Relaxed crystal structures

LiTlS (P4/nmm), relaxed in r2SCAN:
{"group": "P4/nmm", "origin": 2, "cell": {"a": 3.944, "c": 8.573}, "sites": [["Li", "2a", 0.75, 0.25, 0], ["Tl", "2c", 0.25, 0.25, 0.335], ["S", "2c", 0.25, 0.25, 0.8329]]}
